Relaxed structures from a DFT study of the reaction CH3* + H* → CH4(g) (recombinative desorption) at two neighbouring top atoms (Al-CH3 and Ga-H) on otherwise H-covered GaN(0001)

They can include metastable forms and reference structures, such as a clean host or a free molecule. Learned potentials proposed many of the starting structures, and made any amorphous part.

A slab (AlB3CF9Ga47H20N48), relaxed in r2SCAN+rVV10 with the first 45 atoms held:
129
Lattice="11.0051 0 0 -5.5026 9.5307 0 0 0 27.5" pbc="T T F"
F 3.091 1.156 6
F 8.459 2.099 6
F -0.544 3.099 6
F -2.412 4.332 6
F 2.956 5.276 6
F 4.958 6.276 6
F 3.091 7.509 6
F -2.546 8.453 6
F -0.544 9.453 6
B 3.668 0 6.457
B -1.834 3.177 6.457
B 3.668 6.354 6.457
H 9.171 0 6.987
H 0.917 1.588 6.987
H 6.42 1.588 6.987
H 3.668 3.177 6.987
H 0.917 4.765 6.987
H 6.42 4.765 6.987
H -1.834 6.354 6.987
H -4.585 7.942 6.987
H 0.917 7.942 6.987
N 3.668 0 7.997
N 9.171 0 7.997
N 0.917 1.588 7.997
N 6.42 1.588 7.997
N -1.834 3.177 7.997
N 3.668 3.177 7.997
N 0.917 4.765 7.997
N 6.42 4.765 7.997
N -1.834 6.354 7.997
N 3.668 6.354 7.997
N -4.585 7.942 7.997
N 0.917 7.942 7.997
Ga 1.834 0 8.635
Ga 7.337 0 8.635
Ga -0.917 1.588 8.635
Ga 4.586 1.588 8.635
Ga 1.834 3.177 8.635
Ga 7.337 3.177 8.635
Ga -0.917 4.765 8.635
Ga 4.585 4.765 8.635
Ga -3.668 6.354 8.635
Ga 1.834 6.354 8.635
Ga -0.917 7.942 8.635
Ga 4.585 7.942 8.635
N 1.83 0 10.58
N 7.336 0 10.566
N -0.914 1.585 10.58
N 4.587 1.592 10.579
N 1.834 3.177 10.565
N 7.332 3.177 10.579
N -0.915 4.77 10.58
N 4.588 4.762 10.579
N -3.668 6.354 10.566
N 1.83 6.353 10.58
N -0.915 7.94 10.579
N 4.587 7.945 10.579
Ga 3.669 0.001 11.225
Ga 9.17 -0.001 11.225
Ga 0.919 1.59 11.227
Ga 6.419 1.587 11.226
Ga -1.834 3.177 11.222
Ga 3.667 3.177 11.226
Ga 0.918 4.763 11.227
Ga 6.42 4.767 11.225
Ga -1.835 6.355 11.225
Ga 3.668 6.353 11.225
Ga -4.585 7.942 11.226
Ga 0.918 7.942 11.226
N 3.669 0.002 13.19
N 0.921 1.596 13.164
N 6.422 1.582 13.162
N 3.661 3.177 13.16
N 9.17 3.177 13.184
N 0.921 4.758 13.164
N 6.423 4.772 13.161
N -1.84 6.356 13.16
N 3.668 6.352 13.189
N -4.583 7.938 13.161
N 0.92 7.946 13.161
N 3.662 9.529 13.16
Ga 1.807 0.001 13.807
Ga 4.599 1.613 13.807
Ga 10.1 1.565 13.801
Ga 7.309 3.177 13.802
Ga 4.6 4.741 13.806
Ga -0.905 4.789 13.801
Ga 1.807 6.353 13.808
Ga -0.904 7.921 13.807
Ga 4.599 7.964 13.807
Ga 1.834 3.177 13.862
Ga -3.668 6.356 13.851
Ga 1.835 9.529 13.851
N 1.811 0.002 15.766
N -0.905 1.568 15.756
N 4.581 1.638 15.772
N 1.872 3.177 15.778
N 7.312 3.177 15.76
N 4.582 4.716 15.769
N -0.905 4.785 15.757
N 1.811 6.351 15.767
N 7.335 6.354 15.758
N -0.906 7.93 15.766
N 4.596 7.955 15.765
N 1.833 9.53 15.758
Ga 3.671 0.012 16.044
Ga -1.835 3.177 16.037
Ga 3.671 6.341 16.044
Ga 0.93 1.614 16.518
Ga 6.431 1.567 16.515
Al 3.652 3.178 16.476
Ga 0.93 4.739 16.519
Ga 6.431 4.787 16.515
Ga -1.859 6.355 16.516
Ga -4.572 7.921 16.52
Ga 0.931 7.963 16.52
Ga 3.643 9.53 16.516
H 9.177 0 18.063
H 0.858 1.573 18.062
H 6.453 1.567 18.061
H 0.861 4.778 18.063
H 6.449 4.785 18.061
H -1.829 6.354 18.063
H -4.586 7.946 18.067
H 0.918 7.938 18.067
C 3.68 3.194 18.433
H 4.694 3.146 18.837
H 3.218 4.098 18.844
H 3.123 2.356 18.865

A slab (AlB3F9Ga47H16N48), relaxed in r2SCAN+rVV10 with the first 45 atoms held:
124
Lattice="11.0051 0 0 -5.5026 9.5307 0 0 0 27.5" pbc="T T F"
F 3.091 1.156 6
F 8.459 2.099 6
F -0.544 3.099 6
F -2.412 4.332 6
F 2.956 5.276 6
F 4.958 6.276 6
F 3.091 7.509 6
F -2.546 8.453 6
F -0.544 9.453 6
B 3.668 0 6.457
B -1.834 3.177 6.457
B 3.668 6.354 6.457
H 9.171 0 6.987
H 0.917 1.588 6.987
H 6.42 1.588 6.987
H 3.668 3.177 6.987
H 0.917 4.765 6.987
H 6.42 4.765 6.987
H -1.834 6.354 6.987
H -4.585 7.942 6.987
H 0.917 7.942 6.987
N 3.668 0 7.997
N 9.171 0 7.997
N 0.917 1.588 7.997
N 6.42 1.588 7.997
N -1.834 3.177 7.997
N 3.668 3.177 7.997
N 0.917 4.765 7.997
N 6.42 4.765 7.997
N -1.834 6.354 7.997
N 3.668 6.354 7.997
N -4.585 7.942 7.997
N 0.917 7.942 7.997
Ga 1.834 0 8.635
Ga 7.337 0 8.635
Ga -0.917 1.588 8.635
Ga 4.586 1.588 8.635
Ga 1.834 3.177 8.635
Ga 7.337 3.177 8.635
Ga -0.917 4.765 8.635
Ga 4.585 4.765 8.635
Ga -3.668 6.354 8.635
Ga 1.834 6.354 8.635
Ga -0.917 7.942 8.635
Ga 4.585 7.942 8.635
N 7.338 0.001 10.566
N -0.916 1.585 10.577
N 4.588 1.593 10.584
N 1.834 3.177 10.57
N 7.336 3.176 10.58
N -0.919 4.769 10.577
N 4.588 4.761 10.586
N -3.667 6.353 10.565
N 1.829 6.357 10.578
N -0.915 7.937 10.578
N 4.586 7.948 10.578
N -3.674 9.529 10.577
Ga 9.172 0.003 11.232
Ga 0.913 1.585 11.227
Ga 6.426 1.588 11.224
Ga -1.83 3.174 11.232
Ga 3.666 3.176 11.229
Ga 0.911 4.769 11.218
Ga 6.427 4.766 11.224
Ga -1.835 6.354 11.231
Ga 3.666 6.359 11.218
Ga 0.916 7.947 11.228
Ga 6.419 7.94 11.226
Ga -1.838 9.526 11.219
N 0.905 4.772 13.149
N 9.168 0.001 13.164
N 0.913 1.587 13.157
N 6.435 1.583 13.164
N -1.828 3.174 13.193
N 3.664 3.173 13.187
N 6.433 4.77 13.165
N -1.841 6.359 13.167
N 3.664 6.357 13.187
N 6.42 7.932 13.154
N 0.918 7.953 13.163
N -1.838 9.524 13.179
Ga 4.613 1.574 13.763
Ga 1.783 3.179 13.828
Ga 7.326 3.176 13.818
Ga -0.914 4.79 13.815
Ga 4.613 4.767 13.764
Ga 1.798 6.357 13.804
Ga -0.905 7.923 13.82
Ga 4.603 7.972 13.806
Ga -3.705 9.528 13.83
Ga -0.897 1.558 13.855
Ga -3.665 6.363 13.861
Ga 1.845 9.528 13.862
N 1.857 3.232 15.741
N 7.329 0.009 15.771
N -0.899 1.555 15.799
N 4.579 1.622 15.768
N 7.324 3.181 15.777
N 4.589 4.729 15.785
N -0.902 4.788 15.773
N 7.334 6.337 15.768
N 1.805 6.373 15.757
N -0.9 7.936 15.776
N 4.596 7.951 15.759
N -3.698 9.498 15.757
Al 3.629 3.174 16.021
Ga 3.655 6.364 16.036
Ga -1.804 3.159 16.074
Ga -1.87 9.525 16.079
Ga 9.16 0.007 16.531
Ga 6.45 1.575 16.521
Ga 0.932 4.757 16.521
Ga 6.457 4.781 16.532
Ga -1.856 6.358 16.523
Ga -4.572 7.923 16.523
Ga 0.93 7.975 16.53
Ga 0.995 1.596 16.9
H 6.354 1.61 18.067
H 6.374 4.742 18.078
H 0.953 4.835 18.065
H -1.835 6.358 18.071
H 0.919 7.938 18.076
H 6.384 7.875 18.068
H 3.626 9.455 18.076
